Relaxed structures from a DFT study of gaseous W(CO)4(N2); name: tetracarbonyl(dinitrogen)tungsten

They can include metastable forms and fragments. An ion may have rearranged or come apart. Learned potentials proposed many of the starting structures.

The neutral form of W(CO)4(N2) (4 C, 2 N, 4 O and 1 W atoms, singlet), relaxed in ωB97X-D3(BJ):
11
pbc="F F F"
W -0.292 0.373 0.021
C -1.344 -0.461 -1.533
O -1.902 -1.009 -2.363
C -1.4 -0.724 1.27
O -2.021 -1.37 1.983
C 0.781 1.022 1.648
O 1.394 1.293 2.571
C 0.942 -1.112 -0.11
O 1.676 -1.997 -0.187
N 0.804 1.664 -1.311
N 1.362 2.322 -1.988

The cation of W(CO)4(N2) (4 C, 2 N, 4 O and 1 W atoms, charge +1, doublet), relaxed in ωB97X-D3(BJ):
11
pbc="F F F"
W 0.081 0.348 0.242
C -1.03 1.641 -0.98
O -1.662 2.309 -1.631
C 1.183 -0.91 1.491
O 1.759 -1.627 2.145
C -0.307 -1.3 -0.808
O -0.527 -2.243 -1.395
C -1.702 -0.026 1.195
O -2.692 -0.238 1.694
N 1.981 0.889 -0.729
N 2.918 1.156 -1.224

The anion of W(CO)4(N2) (4 C, 2 N, 4 O and 1 W atoms, charge -1, doublet), relaxed in ωB97X-D3(BJ):
11
pbc="F F F"
W -0.229 -0.133 -0.156
C 1.205 0.816 0.742
O 2.065 1.376 1.293
C 0.998 -1.213 -1.368
O 1.699 -1.855 -2.029
C -0.106 -1.601 1.177
O -0.025 -2.454 1.959
C -1.717 0.687 0.963
O -2.556 1.123 1.631
N -0.574 1.263 -1.699
N -0.759 1.992 -2.514
